Relaxed structures from a DFT study of an interstitial O2 molecule in amorphous In-Ga oxide (In:Ga = 1:2)

They can include metastable forms and reference structures, such as a clean host or a free molecule. Learned potentials proposed many of the starting structures, and made any amorphous part.

A periodic cell (Ga48In24O110, net moment 2 μB), relaxed in r2SCAN:
182
Lattice="13.1128 0 0 0 13.1128 0 0 0 13.1128" pbc="T T T"
O 7.71 11.767 0.043
Ga 6.177 8.62 0.074
Ga 2.024 6.973 0.302
In 7.026 5.105 0.375
In 11.65 10.694 0.355
O 1.979 11.06 0.355
O 8.06 3.255 0.542
O 10.715 4.143 0.468
O 11.359 7.253 0.528
In 12.798 3.973 0.581
O 3.421 5.842 0.631
Ga 1.057 12.688 0.632
O 3.032 2.771 0.96
In 9.349 7.653 0.979
O 7.72 8.946 1.015
O 5.853 0.757 1.118
In 11.214 1.004 1.054
O 4.7 8.835 1.128
In 3.967 11.007 1.326
O 10.154 9.784 1.476
Ga 4.19 1.485 1.618
O 12.909 2.111 1.63
O 1.049 7.824 1.563
Ga 9.371 3.792 1.756
In 8.402 10.941 1.815
Ga 12.515 7.053 1.925
In 3.864 4.414 2.127
O 8.341 5.347 2.116
O 3.419 13.003 2.062
O 12.826 5.274 2.209
O 5.617 5.832 2.184
O 10.08 2.272 2.437
O 12.616 10.317 2.354
O 10.81 12.534 2.36
O 5.836 11.276 2.487
O 0.654 12.857 2.479
Ga 4.79 7.603 2.55
O 8.233 12.928 2.56
Ga 6.448 13.072 2.716
O 4.744 2.679 2.962
O 10.013 7.648 2.985
O 2.866 10.455 3.035
In 1.297 9.181 3.098
Ga 11.028 9.287 3.121
Ga 0.177 1.522 3.377
O 3.188 7.332 3.352
Ga 12.247 11.857 3.428
Ga 6.906 5.366 3.52
O 12.479 8.063 3.542
O 2.379 4.146 3.595
Ga 0.636 4.677 3.625
O 5.968 8.418 3.747
In 9.766 0.741 3.84
O 8.101 10.183 3.799
In 2.329 12.403 3.774
O 7.125 3.605 4.043
Ga 6.246 10.225 3.966
O 12.809 3.188 4.162
O 1.826 1.348 4.333
O 12.026 0.479 4.407
O 5.977 0.588 4.391
Ga 9.643 6.614 4.445
O 10.806 10.607 4.424
Ga 5.739 2.434 4.585
O 10.046 4.811 4.602
O 7.833 6.497 4.668
O 0.525 5.885 4.925
O 5.417 5.852 4.86
O 0.371 11.42 4.9
Ga 2.613 2.866 4.963
Ga 9.1 11.057 5.042
Ga 11.348 3.574 5.199
Ga 3.087 7.438 5.177
O 1.587 8.592 5.244
O 8.632 12.799 5.268
O 10.087 2.243 5.414
Ga 6.295 7.458 5.382
O 4.324 3.206 5.62
In 8.48 3.496 5.626
In 12.681 7.561 5.621
O 6.017 11.053 5.578
O 2.868 11.765 5.614
O 10.511 7.547 5.803
O 4.587 8.257 5.965
Ga 6.945 0.128 6.164
Ga 4.444 5.023 6.178
O 2.836 5.915 6.209
O 6.85 2.111 6.269
In 12.722 12.812 6.305
Ga 4.464 11.551 6.401
O 1.706 3.445 6.495
In 1.488 10.269 6.484
O 12.178 4.343 6.63
Ga 0.986 5.16 6.588
O 9.147 10.293 6.753
O 7.276 7.886 6.922
Ga 10.572 9.053 6.958
O 12.397 9.125 7.005
O 5.048 13.108 7.148
O 8.156 4.467 7.404
O 10.89 12.76 7.424
O 12.871 1.387 7.487
O 0.159 6.561 7.476
O 3.556 10.367 7.613
O 5.457 5.067 7.682
Ga 4.684 8.825 7.707
O 7.746 12.563 7.737
In 8.574 6.404 7.92
Ga 7.771 9.428 7.926
O 0.859 11.704 7.857
Ga 1.165 2.431 7.984
In 6.353 3.232 8.114
O 9.507 8.233 8.31
Ga 9.464 11.812 8.304
Ga 11.757 4.334 8.396
O 6.041 9.86 8.407
Ga 4.074 0.652 8.591
Ga 11.367 1.022 8.595
O 2.493 1.457 8.64
O 1.598 9.042 8.589
O 4.377 7.353 8.674
O 10.856 2.733 8.84
O 3.344 3.944 8.794
O 2.799 5.027 8.791
Ga 0.185 7.861 8.767
O 8.036 2.343 8.921
O 10.181 5.244 8.86
O 10.95 10.546 8.908
O 0.38 3.877 8.962
Ga 9.259 3.609 9.205
Ga 2.514 10.699 9.245
O 5.476 1.618 9.313
Ga 5.489 5.941 9.438
O 8.516 10.399 9.377
In 7.374 0.502 9.509
In 12.713 11.383 9.48
O 7.279 6.655 9.641
Ga 10.23 9.09 9.839
O 3.707 12.306 9.816
O 9.45 13.094 9.778
O 11.866 8.192 9.924
O 12.068 0.157 10.126
O 5.931 4.139 10.07
O 1.026 6.793 10.179
In 2.949 7.706 10.193
O 3.633 9.686 10.343
In 5.404 10.63 10.302
O 1.261 10.997 10.632
O 6.692 12.139 10.807
In 0.822 4.717 10.853
O 4.366 6.33 10.92
Ga 5.521 2.681 11.143
O 9.184 3.662 11.089
O 11.789 5.36 11.147
Ga 10.604 12.952 11.236
Ga 7.834 7.299 11.271
O 9.225 8.587 11.333
O 2.786 4.014 11.384
O 6.555 9.335 11.524
In 8.3 10.633 11.505
Ga 3.465 12.977 11.579
O 6.996 1.481 11.665
O 4.099 1.619 11.699
In 12.45 7.323 11.764
O 10.339 11.223 11.828
Ga 10.234 4.925 11.957
O 0.535 3.001 12.116
Ga 4.073 5.061 12.148
Ga 8.585 2.296 12.206
O 2.346 8.299 12.19
Ga 1.432 9.903 12.156
O 10.015 1.132 12.444
Ga 2.348 2.443 12.357
O 12.801 9.366 12.362
O 1.982 0.538 12.465
O 8.911 6.151 12.457
O 4.67 11.906 12.546
O 6.505 6.906 12.562
Ga 6.358 12.921 12.631
O 5.42 3.958 12.739
O 0.687 5.861 12.771
O 12.415 12.615 13.1

A periodic cell (Ga48In24O110, net moment 2 μB), relaxed in HSE06:
182
Lattice="13.1128 0 0 0 13.1128 0 0 0 13.1128" pbc="T T T"
O 7.694 11.742 0.034
O 12.415 12.601 0.012
Ga 6.191 8.632 0.082
Ga 2.012 6.971 0.287
O 1.992 11.074 0.331
In 7.019 5.114 0.388
In 11.667 10.678 0.354
O 10.715 4.182 0.532
O 11.369 7.274 0.509
O 8.046 3.26 0.578
In 12.786 3.961 0.601
O 3.393 5.827 0.633
Ga 1.062 12.689 0.627
O 3.055 2.767 0.947
In 9.369 7.679 0.968
O 7.741 8.95 1.008
O 5.857 0.752 1.116
In 11.216 0.985 1.076
O 4.719 8.851 1.135
In 3.964 11.025 1.328
O 1.05 7.835 1.545
O 10.168 9.798 1.481
Ga 4.2 1.482 1.624
O 12.886 2.108 1.641
Ga 9.352 3.794 1.793
In 8.416 10.943 1.802
Ga 12.519 7.062 1.911
In 3.858 4.404 2.12
O 8.309 5.34 2.121
O 3.424 13.009 2.072
O 12.878 5.292 2.183
O 5.581 5.84 2.203
O 10.055 2.255 2.433
O 12.623 10.321 2.355
O 10.818 12.544 2.393
O 5.817 11.288 2.493
O 0.659 12.867 2.475
Ga 4.779 7.62 2.558
O 8.239 12.912 2.552
Ga 6.458 13.069 2.711
O 4.739 2.682 2.957
O 10.054 7.635 2.95
O 2.832 10.475 3.006
In 1.309 9.167 3.09
Ga 11.047 9.29 3.118
Ga 0.175 1.526 3.385
O 3.177 7.384 3.365
Ga 12.263 11.86 3.429
Ga 6.885 5.379 3.527
O 12.502 8.068 3.531
O 2.376 4.152 3.585
Ga 0.639 4.687 3.621
In 9.763 0.734 3.841
O 5.943 8.436 3.761
O 8.1 10.197 3.78
In 2.324 12.412 3.768
O 7.108 3.617 4.035
Ga 6.251 10.234 3.956
O 12.8 3.204 4.143
O 1.829 1.361 4.321
O 12.034 0.487 4.418
O 6.005 0.601 4.382
Ga 9.636 6.61 4.406
O 10.806 10.594 4.424
O 10.04 4.809 4.55
Ga 5.739 2.438 4.581
O 7.826 6.555 4.605
O 0.488 5.88 4.926
O 5.431 5.863 4.89
O 0.376 11.441 4.901
Ga 2.611 2.876 4.955
Ga 9.102 11.045 5.036
Ga 11.335 3.587 5.171
Ga 3.083 7.457 5.189
O 1.582 8.614 5.254
O 8.641 12.788 5.261
O 10.074 2.259 5.39
Ga 6.299 7.472 5.384
O 4.319 3.219 5.598
In 8.472 3.499 5.598
In 12.693 7.579 5.615
O 6.02 11.04 5.572
O 2.895 11.755 5.587
O 10.526 7.537 5.744
O 4.58 8.254 5.984
Ga 6.967 0.151 6.173
Ga 4.435 5.028 6.179
O 2.824 5.916 6.18
O 6.853 2.114 6.268
In 12.698 12.811 6.305
Ga 4.48 11.554 6.394
O 1.696 3.453 6.484
In 1.513 10.303 6.467
O 12.157 4.317 6.627
Ga 0.975 5.163 6.576
O 9.147 10.267 6.742
O 7.271 7.886 6.926
Ga 10.54 8.997 6.921
O 12.355 9.095 7.027
O 5.075 13.098 7.145
O 7.997 4.57 7.234
O 12.888 1.373 7.502
O 0.166 6.564 7.46
O 10.896 12.756 7.456
O 3.554 10.38 7.61
O 5.358 5.032 7.731
Ga 4.676 8.827 7.718
O 7.776 12.588 7.745
O 0.802 11.701 7.812
In 8.536 6.374 7.947
Ga 7.76 9.429 7.907
Ga 1.182 2.426 7.974
In 6.396 3.272 8.104
O 9.51 8.189 8.295
Ga 9.471 11.807 8.334
Ga 11.752 4.27 8.384
O 6.035 9.865 8.4
Ga 4.111 0.654 8.588
Ga 11.428 0.983 8.633
O 2.524 1.436 8.561
O 1.591 9.059 8.585
O 4.375 7.366 8.696
O 3.283 3.938 8.843
O 2.797 5.025 8.785
O 10.124 5.127 8.808
Ga 0.189 7.861 8.751
O 8.081 2.375 8.887
O 10.93 2.678 8.969
O 0.385 3.874 8.962
O 10.937 10.556 8.972
O 5.519 1.628 9.292
Ga 2.546 10.678 9.256
Ga 9.34 3.519 9.361
O 8.507 10.381 9.358
In 7.394 0.525 9.505
Ga 5.475 5.931 9.451
In 12.729 11.341 9.463
O 7.265 6.649 9.658
Ga 10.231 9.056 9.815
O 3.719 12.311 9.816
O 9.438 13.078 9.819
O 11.871 8.176 9.915
O 5.967 4.135 10.076
O 12.075 0.093 10.154
O 1.033 6.793 10.165
In 2.952 7.701 10.203
O 3.667 9.674 10.337
In 5.428 10.626 10.292
O 1.277 10.984 10.612
O 6.694 12.146 10.793
In 0.792 4.722 10.86
O 4.352 6.314 10.923
Ga 5.539 2.685 11.138
O 11.754 5.373 11.147
O 9.209 3.637 11.193
Ga 7.822 7.307 11.28
O 9.216 8.583 11.306
Ga 10.605 12.93 11.26
O 2.755 4.03 11.399
O 6.565 9.342 11.53
In 8.307 10.634 11.486
Ga 3.474 12.995 11.571
O 7.006 1.479 11.673
O 4.091 1.641 11.655
In 12.452 7.329 11.749
O 10.316 11.224 11.882
Ga 10.237 4.947 12.026
O 0.526 3.019 12.137
Ga 1.439 9.907 12.149
Ga 4.059 5.054 12.156
O 2.347 8.301 12.183
Ga 8.581 2.263 12.285
O 12.809 9.373 12.344
Ga 2.345 2.452 12.356
O 1.992 0.549 12.467
O 10.022 1.112 12.476
O 8.905 6.168 12.478
O 6.507 6.914 12.576
O 4.667 11.93 12.551
Ga 6.358 12.907 12.628
O 5.427 3.975 12.732
O 0.667 5.88 12.748

A periodic cell (Ga48In24O110, charge -1, net moment 1 μB), relaxed in r2SCAN:
182
Lattice="13.1128 0 0 0 13.1128 0 0 0 13.1128" pbc="T T T"
Ga 6.204 8.607 0.05
O 7.752 11.803 0.053
O 12.497 12.595 0.051
O 2.012 11.044 0.343
Ga 2.046 6.963 0.365
In 11.709 10.699 0.381
In 7.068 5.067 0.465
O 8.245 3.322 0.628
In 12.935 3.974 0.647
O 10.851 4.199 0.599
O 11.416 7.212 0.596
O 3.444 5.819 0.662
Ga 1.144 12.686 0.716
In 9.414 7.768 0.848
O 7.762 9.035 0.932
O 3.02 2.778 0.981
In 11.29 0.992 1.079
O 5.813 0.714 1.163
O 4.756 8.79 1.15
In 3.957 10.946 1.341
O 10.208 9.806 1.467
Ga 4.156 1.468 1.633
O 1.062 7.822 1.629
O 13.001 2.074 1.68
In 8.463 10.958 1.815
Ga 9.553 3.926 1.977
Ga 12.564 6.974 1.995
O 3.307 12.993 2.005
In 3.84 4.4 2.183
O 8.239 5.338 2.224
O 5.598 5.744 2.247
O 13.09 5.248 2.296
O 10.147 2.221 2.423
O 10.813 12.476 2.362
Ga 4.862 7.54 2.546
O 12.621 10.213 2.466
O 5.768 11.25 2.548
O 0.641 12.788 2.559
O 8.193 12.921 2.569
Ga 6.409 13.03 2.752
O 9.807 7.768 2.926
O 4.724 2.63 3.004
O 2.838 10.422 3.037
In 1.269 9.113 3.217
Ga 11.029 9.207 3.16
O 3.265 7.268 3.34
Ga 0.187 1.496 3.444
Ga 12.228 11.797 3.48
Ga 6.845 5.221 3.619
O 2.431 4.093 3.697
O 10.297 4.833 3.731
O 12.355 7.858 3.657
In 9.737 0.695 3.786
Ga 0.713 4.666 3.831
O 6.06 8.348 3.756
O 8.089 10.22 3.796
In 2.343 12.359 3.799
Ga 6.25 10.18 3.995
O 12.831 3.164 4.249
O 7.109 3.477 4.2
Ga 9.53 6.5 4.175
O 12.015 0.435 4.434
O 5.93 0.525 4.435
O 1.831 1.304 4.417
O 10.787 10.549 4.455
Ga 5.666 2.353 4.647
O 7.845 6.266 4.8
Ga 11.191 3.658 4.893
O 5.41 5.783 4.929
O 0.319 11.34 4.989
Ga 2.605 2.832 5.069
Ga 3.209 7.489 5.146
Ga 9.099 11.042 5.065
O 0.754 5.865 5.158
O 1.702 8.572 5.227
O 10.039 2.279 5.256
O 8.624 12.787 5.287
Ga 6.337 7.378 5.411
O 6.015 11.081 5.599
O 2.832 11.716 5.645
O 4.321 3.158 5.727
O 10.207 7.378 5.745
In 12.256 6.925 5.75
In 8.357 3.169 5.859
O 4.696 8.311 5.96
Ga 6.877 13.072 6.203
O 11.454 4.771 6.315
O 3.061 6.046 6.275
In 12.746 12.784 6.326
O 6.75 1.951 6.428
Ga 4.534 4.963 6.362
Ga 4.417 11.479 6.439
O 1.607 3.498 6.501
In 1.44 10.142 6.501
O 9.136 10.238 6.758
Ga 1.459 5.338 6.894
Ga 10.472 8.905 6.877
O 7.285 7.848 6.95
O 12.283 8.706 6.986
O 5.019 13.009 7.229
O 12.99 1.31 7.523
O 8.282 4.337 7.495
O 10.92 12.779 7.454
O 3.545 10.279 7.623
O 5.774 5.114 7.692
O 13.093 6.226 7.706
Ga 4.712 8.771 7.743
O 7.768 12.485 7.769
In 8.571 6.338 7.876
O 0.912 11.593 7.937
Ga 1.196 2.473 8.024
Ga 7.773 9.378 7.986
Ga 11.745 4.525 8.141
In 6.369 3.186 8.274
O 9.481 8.193 8.329
Ga 9.508 11.781 8.327
O 3.526 4.458 8.43
O 10.83 2.789 8.492
O 1.518 8.937 8.487
O 6.047 9.829 8.457
Ga 11.427 1.093 8.568
Ga 4.076 0.638 8.652
O 2.609 1.636 8.691
O 2.395 5.101 8.666
O 4.38 7.286 8.683
Ga 0.061 7.813 8.746
O 0.199 3.779 8.941
O 10.203 5.304 8.927
O 10.983 10.529 8.88
O 8.075 2.325 9.063
Ga 9.347 3.61 9.222
Ga 2.416 10.627 9.196
O 5.504 1.555 9.395
O 8.561 10.344 9.424
In 7.393 0.458 9.533
Ga 5.494 5.889 9.479
In 12.681 11.425 9.538
O 7.309 6.594 9.661
Ga 10.212 9.089 9.842
O 9.429 13.025 9.812
O 3.664 12.292 9.856
O 11.828 8.19 9.984
O 12.04 0.217 10.139
O 5.942 4.105 10.16
O 0.979 6.829 10.226
In 2.934 7.622 10.203
O 3.567 9.631 10.283
In 5.322 10.64 10.331
O 1.222 10.918 10.638
In 0.836 4.693 10.78
O 6.664 12.129 10.829
O 4.408 6.331 10.976
O 9.353 3.579 11.126
Ga 5.557 2.655 11.249
O 11.844 5.351 11.205
Ga 7.923 7.158 11.282
Ga 10.578 12.941 11.252
O 2.818 3.992 11.368
O 9.215 8.551 11.38
O 6.487 9.381 11.531
In 8.275 10.6 11.541
Ga 3.468 12.954 11.625
O 7.039 1.483 11.769
O 4.139 1.583 11.788
In 12.488 7.293 11.803
O 10.373 11.195 11.833
Ga 10.332 4.861 12.049
O 0.559 3.002 12.117
Ga 4.086 5.034 12.175
O 2.39 8.271 12.232
Ga 1.452 9.86 12.174
Ga 8.645 2.301 12.302
Ga 2.363 2.441 12.356
O 12.829 9.327 12.428
O 1.98 0.534 12.476
O 10.051 1.092 12.496
O 8.995 6.099 12.494
O 6.599 6.884 12.607
O 4.676 11.869 12.572
Ga 6.365 12.916 12.656
O 5.444 3.944 12.806
O 0.746 5.836 12.801

A periodic cell (Ga48In24O110, charge -1, net moment 1 μB), relaxed in HSE06:
182
Lattice="13.1128 0 0 0 13.1128 0 0 0 13.1128" pbc="T T T"
O 7.741 11.779 0.046
Ga 6.217 8.611 0.056
O 12.479 12.584 0.057
O 2.027 11.065 0.316
Ga 2.047 6.965 0.364
In 11.702 10.688 0.366
In 7.057 5.071 0.476
O 8.249 3.345 0.596
O 10.848 4.214 0.604
O 11.432 7.237 0.586
In 12.917 3.978 0.655
O 3.429 5.805 0.665
Ga 1.121 12.677 0.698
In 9.438 7.781 0.837
O 7.782 9.022 0.928
O 3.045 2.778 0.984
In 11.277 0.99 1.08
O 5.833 0.722 1.167
O 4.78 8.799 1.163
In 3.96 10.967 1.351
O 10.214 9.823 1.471
Ga 4.181 1.476 1.646
O 1.078 7.821 1.639
O 12.965 2.082 1.686
In 8.454 10.941 1.806
Ga 9.542 3.921 1.967
Ga 12.574 6.983 1.986
O 3.367 12.999 2.052
In 3.836 4.403 2.188
O 8.217 5.309 2.227
O 13.1 5.256 2.285
O 5.585 5.75 2.263
O 10.109 2.209 2.402
O 10.83 12.503 2.38
O 12.627 10.224 2.466
O 0.658 12.8 2.544
Ga 4.869 7.554 2.562
O 5.767 11.254 2.558
O 8.2 12.891 2.568
Ga 6.418 13.026 2.75
O 9.829 7.763 2.9
O 4.74 2.651 3.002
O 2.806 10.441 3.007
In 1.267 9.119 3.212
Ga 11.041 9.212 3.155
Ga 0.185 1.504 3.442
O 3.279 7.281 3.357
Ga 12.24 11.807 3.476
Ga 6.837 5.225 3.629
O 12.363 7.865 3.645
O 2.425 4.097 3.691
O 10.294 4.836 3.718
In 9.731 0.692 3.775
Ga 0.709 4.674 3.824
O 6.045 8.369 3.783
O 8.092 10.225 3.791
In 2.345 12.373 3.79
Ga 6.259 10.194 4.001
Ga 9.526 6.5 4.146
O 12.822 3.178 4.236
O 7.102 3.494 4.239
O 12.03 0.444 4.438
O 5.963 0.544 4.43
O 1.832 1.317 4.404
O 10.791 10.551 4.443
Ga 5.666 2.361 4.649
O 7.839 6.303 4.763
Ga 11.182 3.667 4.883
O 5.421 5.79 4.947
O 0.318 11.36 4.996
Ga 2.598 2.841 5.068
Ga 9.109 11.036 5.06
O 10.021 2.293 5.227
O 0.745 5.867 5.154
Ga 3.209 7.495 5.157
O 1.714 8.598 5.217
O 8.638 12.781 5.278
Ga 6.34 7.384 5.42
O 6.018 11.1 5.597
O 2.854 11.704 5.616
O 4.314 3.165 5.716
O 10.221 7.367 5.702
In 12.255 6.918 5.754
In 8.35 3.15 5.876
O 4.694 8.299 5.987
Ga 6.887 13.072 6.198
O 11.464 4.761 6.313
O 3.057 6.036 6.266
In 12.732 12.79 6.323
O 6.751 1.945 6.445
Ga 4.538 4.964 6.361
Ga 4.423 11.486 6.442
O 1.598 3.495 6.501
In 1.468 10.172 6.478
O 9.135 10.212 6.745
Ga 1.456 5.335 6.885
Ga 10.441 8.86 6.855
O 7.292 7.829 6.963
O 12.244 8.672 6.997
O 5.017 13.005 7.238
O 12.997 1.296 7.533
O 8.278 4.33 7.494
O 10.93 12.768 7.472
O 3.548 10.287 7.62
O 5.762 5.09 7.706
O 13.101 6.22 7.702
Ga 4.698 8.765 7.763
O 7.783 12.491 7.763
In 8.546 6.318 7.92
O 0.906 11.593 7.919
Ga 1.195 2.471 8.028
Ga 7.769 9.371 7.979
Ga 11.741 4.509 8.135
In 6.369 3.177 8.287
O 9.476 8.172 8.327
Ga 9.512 11.774 8.345
O 3.503 4.459 8.433
O 10.825 2.771 8.483
O 1.502 8.952 8.451
O 6.044 9.813 8.464
Ga 11.439 1.087 8.573
Ga 4.076 0.629 8.666
O 2.607 1.618 8.662
O 2.388 5.082 8.655
O 4.373 7.279 8.702
Ga 0.062 7.812 8.733
O 10.198 5.281 8.919
O 10.981 10.54 8.926
O 0.188 3.77 8.952
O 8.065 2.326 9.088
Ga 9.354 3.592 9.226
Ga 2.404 10.591 9.186
O 5.511 1.544 9.395
O 8.558 10.337 9.406
In 7.388 0.449 9.521
Ga 5.487 5.873 9.486
In 12.691 11.438 9.514
O 7.303 6.572 9.684
Ga 10.219 9.072 9.829
O 9.412 13.012 9.825
O 3.67 12.291 9.879
O 11.834 8.176 9.982
O 12.026 0.203 10.142
O 5.921 4.09 10.16
O 0.995 6.835 10.22
In 2.946 7.609 10.23
O 3.575 9.615 10.259
In 5.319 10.638 10.327
O 1.211 10.894 10.617
In 0.819 4.694 10.788
O 6.658 12.125 10.82
O 4.409 6.319 10.987
O 9.371 3.576 11.127
O 11.845 5.358 11.215
Ga 5.562 2.647 11.258
Ga 7.93 7.154 11.292
Ga 10.565 12.932 11.255
O 2.796 4.002 11.379
O 9.202 8.558 11.355
O 6.478 9.4 11.544
In 8.269 10.602 11.52
Ga 3.473 12.966 11.637
O 7.039 1.479 11.778
O 4.126 1.599 11.775
In 12.498 7.295 11.795
O 10.349 11.202 11.855
O 0.561 3.02 12.142
Ga 10.332 4.865 12.052
Ga 4.078 5.024 12.182
O 2.392 8.278 12.237
Ga 1.453 9.865 12.17
Ga 8.648 2.301 12.292
Ga 2.363 2.45 12.371
O 12.836 9.33 12.431
O 1.988 0.544 12.498
O 10.054 1.094 12.494
O 9.014 6.118 12.497
O 6.615 6.886 12.617
O 4.679 11.893 12.592
Ga 6.373 12.91 12.66
O 5.45 3.954 12.801
O 0.739 5.854 12.797

A periodic cell (Ga48In24O110, charge -2), relaxed in r2SCAN:
182
Lattice="13.1128 0 0 0 13.1128 0 0 0 13.1128" pbc="T T T"
Ga 6.205 8.529 0.049
O 7.578 11.575 0.052
O 12.483 12.515 0.073
O 5.318 4.078 0.227
Ga 2.052 6.929 0.271
In 11.659 10.632 0.406
O 1.988 10.941 0.435
In 7.11 5.017 0.484
In 12.963 3.981 0.6
O 11.401 7.186 0.572
O 10.871 4.219 0.69
O 3.469 5.907 0.674
Ga 1.122 12.581 0.732
O 8.223 3.241 0.822
O 3.021 2.627 0.953
O 7.76 8.838 0.998
O 5.846 0.674 1.123
In 11.366 0.955 1.136
In 9.356 7.501 1.056
O 4.744 8.807 1.121
In 3.992 10.938 1.311
O 1.052 7.842 1.493
O 10.202 9.713 1.528
O 13.073 2.074 1.632
Ga 4.194 1.392 1.653
In 8.425 10.819 1.776
Ga 12.591 6.973 1.947
In 4.001 4.323 1.978
Ga 9.575 3.888 2.054
O 8.38 5.504 2.119
O 3.422 12.906 2.059
O 13.09 5.247 2.285
O 5.628 5.876 2.322
O 12.679 10.246 2.446
O 10.896 12.458 2.433
O 10.21 2.184 2.466
Ga 4.782 7.563 2.535
O 5.846 11.208 2.496
O 8.272 12.826 2.498
O 0.704 12.784 2.563
Ga 6.486 12.991 2.689
O 4.744 2.569 2.992
O 10.115 7.61 3.001
In 1.394 9.055 3.126
O 2.907 10.403 3.06
Ga 11.135 9.212 3.155
Ga 0.29 1.49 3.407
O 3.176 7.432 3.391
Ga 12.318 11.799 3.523
O 2.551 4.121 3.599
Ga 6.934 5.387 3.571
O 12.581 7.938 3.6
O 6.001 8.354 3.742
In 9.77 0.622 3.79
Ga 0.822 4.671 3.781
O 8.154 10.097 3.768
In 2.407 12.351 3.815
O 10.117 4.638 3.94
Ga 6.301 10.147 3.942
O 7.171 3.59 4.002
O 12.911 3.158 4.173
O 1.95 1.323 4.326
Ga 9.717 6.459 4.341
O 6.053 0.515 4.364
O 12.134 0.455 4.459
Ga 5.807 2.367 4.533
O 10.867 10.491 4.492
O 7.934 6.476 4.69
Ga 2.72 2.85 4.992
Ga 11.32 3.488 4.958
O 5.533 5.83 4.99
Ga 9.146 10.939 5.04
O 0.406 11.395 5.032
O 0.704 5.733 5.192
Ga 3.172 7.49 5.212
O 10.084 2.142 5.282
O 1.605 8.531 5.327
O 8.671 12.677 5.266
Ga 6.367 7.457 5.396
In 8.55 3.405 5.583
O 6.136 10.932 5.58
O 2.964 11.66 5.615
O 4.45 3.173 5.667
In 12.718 7.343 5.688
O 10.544 7.341 5.756
O 4.668 8.316 5.965
Ga 7.018 0.022 6.191
O 6.965 1.997 6.208
Ga 4.563 4.984 6.268
O 3.052 6 6.28
O 1.648 3.486 6.39
O 11.258 4.502 6.442
Ga 4.559 11.38 6.38
In 12.828 12.853 6.384
In 1.527 10.224 6.511
O 9.155 10.158 6.736
Ga 10.511 8.842 6.88
Ga 1.487 5.251 7.016
O 7.254 7.815 6.982
O 7.875 4.545 7.077
O 12.325 8.918 7.087
O 5.223 12.92 7.108
O 10.98 12.693 7.521
O 12.894 1.411 7.564
O 0.151 6.413 7.584
O 3.567 10.279 7.604
O 2.465 1.04 7.735
Ga 4.706 8.763 7.747
O 7.858 12.678 7.832
Ga 1.312 2.439 7.924
In 6.373 3.158 7.897
O 5.303 4.895 7.915
Ga 7.783 9.372 7.928
In 8.497 6.27 7.965
O 0.922 11.59 7.981
Ga 11.56 4.204 8.185
Ga 4.042 0.533 8.338
O 9.482 8.119 8.305
O 6.056 9.816 8.418
Ga 9.503 11.819 8.406
O 1.546 8.994 8.628
Ga 11.445 0.972 8.685
O 4.305 7.294 8.663
O 10.707 2.602 8.8
O 2.813 3.456 8.803
O 0.124 3.776 8.827
O 2.44 4.892 8.818
Ga 0.089 7.839 8.757
O 9.991 5.084 8.946
O 5.205 1.796 9.046
O 7.838 2.533 9.148
O 10.949 10.539 9.056
Ga 2.467 10.712 9.211
O 8.531 10.356 9.359
Ga 9.292 3.474 9.561
Ga 5.344 5.95 9.554
In 12.719 11.33 9.592
In 7.404 0.591 9.674
O 7.224 6.498 9.69
O 3.661 12.293 9.697
Ga 10.207 9.012 9.821
O 11.796 8.09 9.948
O 9.466 13.104 9.87
O 12.086 0.116 10.237
Ga 4.144 3.045 10.161
O 0.95 6.805 10.211
In 2.863 7.704 10.183
O 3.594 9.675 10.289
In 5.361 10.596 10.305
O 5.43 4.297 10.509
In 0.885 4.684 10.642
O 1.308 11.031 10.711
O 6.665 12.082 10.739
O 4.345 6.559 11.081
O 11.798 5.283 11.194
O 3.683 1.617 11.25
Ga 7.887 7.138 11.286
O 9.172 8.513 11.294
Ga 10.593 12.916 11.335
O 9.297 3.49 11.382
O 2.898 4.04 11.461
O 6.498 9.299 11.52
In 8.267 10.551 11.489
Ga 3.35 12.92 11.475
O 7.241 1.216 11.791
In 12.461 7.243 11.78
O 10.273 11.204 11.944
O 0.573 3.012 12.028
Ga 10.337 4.836 12.139
Ga 4.318 5.084 12.152
O 2.304 8.291 12.177
Ga 1.4 9.869 12.189
O 12.752 9.353 12.306
Ga 2.299 2.376 12.377
Ga 8.6 2.159 12.53
O 8.974 6.06 12.479
O 4.615 11.947 12.477
O 1.981 0.439 12.562
O 10.123 1.069 12.596
O 6.57 6.804 12.586
Ga 6.369 12.867 12.609
O 0.736 5.791 12.743
